Relaxed structures from a DFT study of SiH3(NMe2) adsorbed on fluorinated monoclinic ZrO2(-111), with 18.0 F per nm²

They can include metastable forms and reference structures, such as a clean host or a free molecule. Learned potentials proposed many of the starting structures, and made any amorphous part.

A slab (C2F48H9NO48SiZr36), relaxed in r2SCAN+rVV10 with the first 48 atoms held:
145
Lattice="11.9703 0 0 -4.9808 11.1149 0 0 0 32" pbc="T T F"
F 9.416 1.998 5.005
F 3.769 5.708 5.004
F -1.879 9.416 5
F 6.556 1.361 5.582
F 0.907 5.067 5.582
F 7.224 8.771 5.582
F 2.499 2.95 5.812
F 8.819 6.657 5.812
F 3.168 10.36 5.813
F -0.054 2.424 5.918
F 6.268 6.127 5.92
F 0.618 9.832 5.919
F 1.662 0.015 6.116
F 7.983 3.722 6.116
F 2.332 7.427 6.116
F 10.669 0.321 6.457
F 5.018 4.027 6.457
F -0.633 7.733 6.457
Zr 9.733 2.516 6.792
Zr 4.082 6.221 6.792
Zr -1.568 9.925 6.79
O 4.276 0.652 6.855
O -1.375 4.358 6.854
O 4.945 8.062 6.856
Zr 6.382 0.217 7.083
Zr 0.731 3.923 7.081
Zr 7.05 7.628 7.082
Zr 3.832 2.529 7.253
Zr -1.818 6.235 7.253
Zr 4.502 9.94 7.253
F 8.421 0.907 7.529
F 2.77 4.612 7.528
F -2.88 8.319 7.529
Zr 0.495 0.382 7.725
Zr 6.815 4.087 7.724
Zr 1.165 7.793 7.724
F 1.828 2.098 7.913
F 8.149 5.802 7.914
F 2.499 9.507 7.915
O 5.924 2.207 7.965
O 0.273 5.912 7.965
O 6.593 9.617 7.966
O -0.662 2.122 8.224
O 5.658 5.827 8.225
O 0.008 9.533 8.225
O 8.57 3.279 8.473
O 2.92 6.984 8.473
O -2.73 10.69 8.473
O 3.852 2.961 9.201
O -1.797 6.676 9.194
O 4.52 10.375 9.207
O 6.665 0.247 9.537
O 1.009 3.946 9.515
O 7.322 7.654 9.515
O 0.222 0.29 9.843
O 6.548 3.99 9.842
O 0.894 7.702 9.841
Zr 5.545 2.029 10.147
Zr -0.088 5.724 10.123
Zr 6.221 9.435 10.144
O 4.248 0.464 10.308
Zr -0.28 2.366 10.333
O -1.404 4.169 10.291
Zr 6.034 6.068 10.328
O 4.922 7.869 10.32
Zr 0.393 9.782 10.347
Zr 8.614 3.545 10.529
O 4.066 5.442 10.544
Zr 2.953 7.242 10.541
Zr -2.692 10.949 10.544
O 9.721 1.736 10.57
O -1.569 9.148 10.579
Zr -2.876 7.587 10.741
Zr 8.438 0.161 10.77
Zr 2.788 3.88 10.762
O 1.785 1.905 11.029
O 8.094 5.616 11.029
O 2.452 9.312 11.046
O 7.325 1.96 11.402
O 1.663 5.661 11.372
O -3.972 9.369 11.367
O 4.498 2.95 11.699
O -1.183 6.624 11.672
O 5.135 10.318 11.712
O -0.238 2.673 12.389
O 6.045 6.275 12.404
O 0.452 10.107 12.411
O 8.962 3.791 12.647
O 3.305 7.447 12.641
O 2.647 0.076 12.669
F 0.174 0.123 12.95
O 2.394 3.703 12.909
O -3.25 7.392 12.893
F 0.814 7.542 12.946
O 3.087 11.084 12.95
Zr 1.503 1.832 13.126
Zr 7.816 5.527 13.139
F 6.492 3.772 13.164
Zr 2.181 9.214 13.154
F -0.107 5.005 13.356
F 6.277 8.656 13.355
F 5.549 1.377 13.474
Zr -1.176 7.073 13.617
Zr 7.686 1.975 13.671
Zr 4.439 3.39 13.709
Zr 5.21 10.77 13.697
Zr 1.938 5.722 13.767
Zr -3.656 9.393 13.772
O 9.754 1.571 13.879
O -1.547 8.969 13.943
O 4.011 5.299 14.025
Zr -1.405 3.418 14.097
Zr 4.907 7.099 14.09
Zr -0.724 10.829 14.122
F 4.024 9.179 14.33
F 3.24 1.854 14.436
F -2.356 5.562 14.427
F 0.323 2.162 14.748
F 6.69 5.967 14.763
F 1.041 9.635 14.77
F 2.661 7.246 14.941
F 8.429 3.422 14.962
F 6.677 10.289 15.037
F -2.829 10.82 15.01
F 0.153 6.672 15.063
F 7.317 1.03 15.282
F 5.432 3.174 15.344
F 1.759 4.562 15.27
F 8.237 8.215 15.28
H 4.476 11.019 15.678
F 4.56 0.182 15.926
F -1.086 3.863 15.909
F 5.173 7.585 15.907
Si 9.478 0.24 17.182
H 0.864 0.482 17.158
H 9.244 1.696 17.192
H 7.056 9.217 17.542
H -0.227 1.807 17.605
H 3.405 10.5 17.685
C 0.106 0.806 17.88
N 5.971 10.996 17.919
H 5.474 8.987 18.294
C 6.35 9.635 18.269
H 0.577 0.859 18.867
H 6.821 9.623 19.257

A slab (C2F48H9NO48SiZr36), relaxed in r2SCAN+rVV10 with the first 48 atoms held:
145
Lattice="11.9703 0 0 -4.9808 11.1149 0 0 0 32" pbc="T T F"
F 9.416 1.998 5.005
F 3.769 5.708 5.004
F -1.879 9.416 5
F 6.556 1.361 5.582
F 0.907 5.067 5.582
F 7.224 8.771 5.582
F 2.499 2.95 5.812
F 8.819 6.657 5.812
F 3.168 10.36 5.813
F -0.054 2.424 5.918
F 6.268 6.127 5.92
F 0.618 9.832 5.919
F 1.662 0.015 6.116
F 7.983 3.722 6.116
F 2.332 7.427 6.116
F 10.669 0.321 6.457
F 5.018 4.027 6.457
F -0.633 7.733 6.457
Zr 9.733 2.516 6.792
Zr 4.082 6.221 6.792
Zr -1.568 9.925 6.79
O 4.276 0.652 6.855
O -1.375 4.358 6.854
O 4.945 8.062 6.856
Zr 6.382 0.217 7.083
Zr 0.731 3.923 7.081
Zr 7.05 7.628 7.082
Zr 3.832 2.529 7.253
Zr -1.818 6.235 7.253
Zr 4.502 9.94 7.253
F 8.421 0.907 7.529
F 2.77 4.612 7.528
F -2.88 8.319 7.529
Zr 0.495 0.382 7.725
Zr 6.815 4.087 7.724
Zr 1.165 7.793 7.724
F 1.828 2.098 7.913
F 8.149 5.802 7.914
F 2.499 9.507 7.915
O 5.924 2.207 7.965
O 0.273 5.912 7.965
O 6.593 9.617 7.966
O -0.662 2.122 8.224
O 5.658 5.827 8.225
O 0.008 9.533 8.225
O 8.57 3.279 8.473
O 2.92 6.984 8.473
O -2.73 10.69 8.473
O 3.854 2.96 9.197
O -1.799 6.677 9.194
O 4.52 10.378 9.209
O 6.665 0.243 9.532
O 1.005 3.943 9.505
O 7.32 7.66 9.517
O 0.223 0.29 9.843
O 6.546 3.99 9.84
O 0.894 7.702 9.839
Zr 5.561 2.019 10.13
Zr -0.094 5.724 10.121
Zr 6.215 9.438 10.148
O 4.252 0.464 10.311
Zr -0.283 2.364 10.332
O -1.402 4.168 10.29
Zr 6.036 6.07 10.331
O 4.918 7.87 10.32
Zr 0.391 9.776 10.341
Zr 8.61 3.545 10.538
Zr 2.953 7.239 10.54
Zr -2.692 10.951 10.542
O 9.725 1.739 10.571
O 4.07 5.438 10.554
O -1.575 9.149 10.569
Zr 2.773 3.882 10.742
Zr -2.879 7.59 10.742
Zr 8.437 0.171 10.782
O 1.784 1.908 11.031
O 8.092 5.62 11.024
O 2.457 9.309 11.044
O 7.33 1.957 11.392
O 1.661 5.657 11.358
O -3.974 9.374 11.372
O 4.481 2.939 11.677
O -1.177 6.63 11.674
O 5.13 10.326 11.722
O -0.234 2.665 12.394
O 6.058 6.315 12.404
O 0.431 10.052 12.404
O 8.995 3.824 12.641
O 2.655 0.082 12.669
O 3.304 7.428 12.653
O 2.407 3.707 12.896
O -3.244 7.398 12.893
F 0.172 0.13 12.952
F 6.505 3.805 12.979
F 0.835 7.517 12.961
O 3.066 11.091 12.95
Zr 1.514 1.835 13.134
Zr 7.831 5.534 13.14
Zr 2.184 9.215 13.14
F 5.542 1.305 13.364
F -0.093 5.002 13.36
F 6.269 8.67 13.363
Zr 4.488 3.377 13.63
Zr -1.16 7.07 13.621
Zr 5.196 10.787 13.706
Zr 7.605 1.982 13.752
Zr 1.957 5.701 13.777
Zr -3.669 9.395 13.776
O 9.706 1.579 13.908
O 4.052 5.256 14.038
O -1.561 8.959 13.971
Zr -1.412 3.41 14.075
Zr 4.916 7.091 14.09
Zr -0.726 10.808 14.11
F 4.015 9.18 14.329
F 3.288 1.884 14.431
F -2.348 5.576 14.437
F 0.328 2.154 14.748
F 6.678 5.911 14.76
F 1.036 9.606 14.762
F 8.391 3.459 14.95
F 2.725 7.179 14.978
F 6.676 10.308 15.037
F -2.827 10.841 15.001
F 5.78 3.004 15.093
F 0.172 6.666 15.07
F 7.341 0.91 15.299
F 1.769 4.539 15.275
F 8.205 8.217 15.28
H 4.504 10.996 15.71
F 4.588 0.209 15.899
F -1.111 3.842 15.896
F 5.236 7.616 15.889
Si 9.507 0.216 17.209
H 0.883 0.515 17.153
H 9.239 1.667 17.225
H 7.114 9.237 17.547
H -0.22 1.824 17.616
H 3.455 10.457 17.723
C 0.131 0.827 17.887
N 6.01 11.001 17.941
H 5.547 8.986 18.322
C 6.414 9.645 18.284
H 0.615 0.886 18.867
H 6.899 9.64 19.265

A slab (C2F48H9NO48SiZr36), relaxed in r2SCAN+rVV10 with the first 48 atoms held:
145
Lattice="11.9703 0 0 -4.9808 11.1149 0 0 0 32" pbc="T T F"
F 9.416 1.998 5.005
F 3.769 5.708 5.004
F -1.879 9.416 5
F 6.556 1.361 5.582
F 0.907 5.067 5.582
F 7.224 8.771 5.582
F 2.499 2.95 5.812
F 8.819 6.657 5.812
F 3.168 10.36 5.813
F -0.054 2.424 5.918
F 6.268 6.127 5.92
F 0.618 9.832 5.919
F 1.662 0.015 6.116
F 7.983 3.722 6.116
F 2.332 7.427 6.116
F 10.669 0.321 6.457
F 5.018 4.027 6.457
F -0.633 7.733 6.457
Zr 9.733 2.516 6.792
Zr 4.082 6.221 6.792
Zr -1.568 9.925 6.79
O 4.276 0.652 6.855
O -1.375 4.358 6.854
O 4.945 8.062 6.856
Zr 6.382 0.217 7.083
Zr 0.731 3.923 7.081
Zr 7.05 7.628 7.082
Zr 3.832 2.529 7.253
Zr -1.818 6.235 7.253
Zr 4.502 9.94 7.253
F 8.421 0.907 7.529
F 2.77 4.612 7.528
F -2.88 8.319 7.529
Zr 0.495 0.382 7.725
Zr 6.815 4.087 7.724
Zr 1.165 7.793 7.724
F 1.828 2.098 7.913
F 8.149 5.802 7.914
F 2.499 9.507 7.915
O 5.924 2.207 7.965
O 0.273 5.912 7.965
O 6.593 9.617 7.966
O -0.662 2.122 8.224
O 5.658 5.827 8.225
O 0.008 9.533 8.225
O 8.57 3.279 8.473
O 2.92 6.984 8.473
O -2.73 10.69 8.473
O 3.85 2.958 9.2
O -1.794 6.676 9.188
O 4.52 10.374 9.221
O 6.668 0.247 9.547
O 1.009 3.947 9.515
O 7.321 7.66 9.522
O 0.22 0.291 9.844
O 6.548 3.986 9.839
O 0.896 7.705 9.84
Zr 5.543 2.028 10.148
Zr -0.085 5.724 10.12
Zr 6.211 9.445 10.173
O 4.245 0.467 10.314
Zr -0.283 2.366 10.332
O -1.405 4.167 10.283
Zr 6.036 6.068 10.319
O 4.924 7.871 10.319
Zr 0.399 9.786 10.355
Zr 8.617 3.54 10.519
O 4.067 5.447 10.535
Zr 2.953 7.248 10.537
Zr -2.692 10.953 10.542
O 9.72 1.732 10.574
O -1.567 9.151 10.581
Zr -2.873 7.587 10.728
Zr 8.451 0.146 10.8
Zr 2.792 3.885 10.76
O 1.777 1.909 11.028
O 8.099 5.605 11.019
O 2.456 9.312 11.054
O 7.324 1.954 11.409
O 1.668 5.666 11.37
O -3.968 9.376 11.373
O 4.495 2.965 11.693
O -1.184 6.614 11.658
O 5.137 10.316 11.774
O -0.26 2.676 12.392
O 6.05 6.268 12.389
O 0.479 10.133 12.412
O 8.957 3.763 12.639
O 3.325 7.464 12.628
O 2.623 0.077 12.675
F 0.148 0.144 12.947
O 2.379 3.703 12.903
O -3.249 7.386 12.861
F 0.809 7.551 12.919
O 3.092 11.084 12.985
Zr 1.488 1.837 13.12
Zr 7.82 5.52 13.126
F 6.478 3.781 13.18
Zr 2.186 9.21 13.17
F -0.109 5.008 13.34
F 6.295 8.647 13.393
F 5.518 1.408 13.452
Zr 7.685 1.987 13.629
Zr -1.181 7.073 13.601
Zr 4.414 3.398 13.713
Zr -3.606 9.396 13.724
Zr 1.922 5.734 13.756
Zr 5.226 10.777 13.816
O -1.505 8.977 13.856
O 9.745 1.558 13.966
O 3.989 5.317 13.995
Zr 4.915 7.095 14.049
Zr -1.409 3.424 14.094
Zr -0.708 10.846 14.133
F 3.216 1.855 14.435
F -2.365 5.558 14.398
F 4.041 9.184 14.371
F 6.711 5.995 14.745
F 0.314 2.169 14.754
F 1.025 9.629 14.777
F 8.415 3.446 14.945
F 2.583 7.316 14.887
F 6.826 10.28 15.003
F -2.73 10.765 15.03
F 0.137 6.674 15.051
F 7.221 1.085 15.238
F -3.621 8.191 15.229
F 1.767 4.582 15.265
F 5.361 3.221 15.37
F 4.619 0.229 15.921
F -1.045 3.966 15.871
F 5.048 7.41 15.918
H 2.691 10.517 16.488
H 8.756 1.68 16.6
N 4.785 10.916 16.553
H 10.529 1.777 16.73
H 3.711 9.1 16.83
C 9.642 1.213 17.014
C 3.578 10.165 17.008
H 6.484 8.886 17.193
H 0.336 0.079 17.349
Si 6.177 10.284 17.522
H 9.555 1.257 18.107
H 3.418 10.32 18.081
H 5.704 10.373 18.928

A slab (C2F48H9NO48SiZr36), relaxed in r2SCAN+rVV10 with the first 48 atoms held:
145
Lattice="11.9703 0 0 -4.9808 11.1149 0 0 0 32" pbc="T T F"
F 9.416 1.998 5.005
F 3.769 5.708 5.004
F -1.879 9.416 5
F 6.556 1.361 5.582
F 0.907 5.067 5.582
F 7.224 8.771 5.582
F 2.499 2.95 5.812
F 8.819 6.657 5.812
F 3.168 10.36 5.813
F -0.054 2.424 5.918
F 6.268 6.127 5.92
F 0.618 9.832 5.919
F 1.662 0.015 6.116
F 7.983 3.722 6.116
F 2.332 7.427 6.116
F 10.669 0.321 6.457
F 5.018 4.027 6.457
F -0.633 7.733 6.457
Zr 9.733 2.516 6.792
Zr 4.082 6.221 6.792
Zr -1.568 9.925 6.79
O 4.276 0.652 6.855
O -1.375 4.358 6.854
O 4.945 8.062 6.856
Zr 6.382 0.217 7.083
Zr 0.731 3.923 7.081
Zr 7.05 7.628 7.082
Zr 3.832 2.529 7.253
Zr -1.818 6.235 7.253
Zr 4.502 9.94 7.253
F 8.421 0.907 7.529
F 2.77 4.612 7.528
F -2.88 8.319 7.529
Zr 0.495 0.382 7.725
Zr 6.815 4.087 7.724
Zr 1.165 7.793 7.724
F 1.828 2.098 7.913
F 8.149 5.802 7.914
F 2.499 9.507 7.915
O 5.924 2.207 7.965
O 0.273 5.912 7.965
O 6.593 9.617 7.966
O -0.662 2.122 8.224
O 5.658 5.827 8.225
O 0.008 9.533 8.225
O 8.57 3.279 8.473
O 2.92 6.984 8.473
O -2.73 10.69 8.473
O 3.852 2.961 9.201
O -1.797 6.676 9.194
O 4.52 10.374 9.208
O 6.666 0.247 9.538
O 1.008 3.947 9.515
O 7.322 7.654 9.516
O 0.222 0.291 9.843
O 6.549 3.99 9.841
O 0.894 7.702 9.841
Zr 5.545 2.029 10.147
Zr -0.089 5.724 10.123
Zr 6.222 9.435 10.146
O 4.248 0.464 10.308
Zr -0.28 2.366 10.333
O -1.404 4.169 10.291
Zr 6.034 6.068 10.327
O 4.923 7.869 10.321
Zr 0.394 9.782 10.347
Zr 8.615 3.544 10.527
O 4.066 5.443 10.542
Zr 2.953 7.243 10.541
Zr -2.692 10.95 10.545
O 9.72 1.736 10.57
O -1.568 9.148 10.58
Zr -2.876 7.589 10.741
Zr 8.44 0.157 10.771
Zr 2.788 3.881 10.762
O 1.785 1.906 11.028
O 8.095 5.615 11.028
O 2.451 9.312 11.048
O 7.324 1.958 11.402
O 1.663 5.661 11.373
O -3.972 9.371 11.367
O 4.5 2.955 11.699
O -1.185 6.623 11.672
O 5.139 10.318 11.716
O -0.24 2.668 12.387
O 6.045 6.274 12.402
O 0.453 10.107 12.413
O 8.959 3.787 12.648
O 3.305 7.447 12.64
O 2.65 0.081 12.668
O 2.393 3.702 12.909
O -3.251 7.392 12.893
F 0.811 7.542 12.946
F 0.177 0.116 12.971
O 3.088 11.08 12.951
Zr 1.502 1.832 13.126
Zr 7.816 5.526 13.136
F 6.491 3.772 13.176
Zr 2.18 9.21 13.157
F -0.11 5.003 13.357
F 6.279 8.657 13.364
F 5.542 1.382 13.469
Zr -1.18 7.073 13.617
Zr 7.69 1.973 13.656
Zr 4.436 3.39 13.712
Zr 5.209 10.768 13.706
Zr 1.936 5.723 13.764
Zr -3.656 9.389 13.786
O 9.757 1.569 13.879
O -1.547 8.971 13.944
O 4.007 5.301 14.024
Zr -1.405 3.418 14.102
Zr 4.908 7.097 14.089
Zr -0.725 10.832 14.118
F 4.024 9.175 14.336
F 3.237 1.854 14.437
F -2.359 5.559 14.425
F 0.328 2.181 14.748
F 6.693 5.966 14.761
F 1.041 9.637 14.774
F 2.644 7.256 14.933
F 8.432 3.414 14.964
F -2.829 10.82 15.011
F 0.142 6.673 15.066
F 6.662 10.284 15.061
F 7.296 1.04 15.265
F 1.756 4.569 15.27
F 8.239 8.206 15.283
F 5.412 3.181 15.359
H 4.429 11.033 15.688
F 4.565 0.188 15.925
F -1.106 3.861 15.918
F 5.154 7.553 15.912
H 10.901 1.089 17.113
Si 9.773 0.137 17.174
H 7.394 2.498 17.405
H 5.117 9.885 17.62
H 6.496 0.167 17.656
H 9.103 2.79 17.78
N 8.481 0.795 18.035
C 8.217 2.227 18.075
H 2.586 10.04 18.337
C 2.334 11.101 18.361
H 7.944 2.522 19.093
H 6.964 0.23 19.369
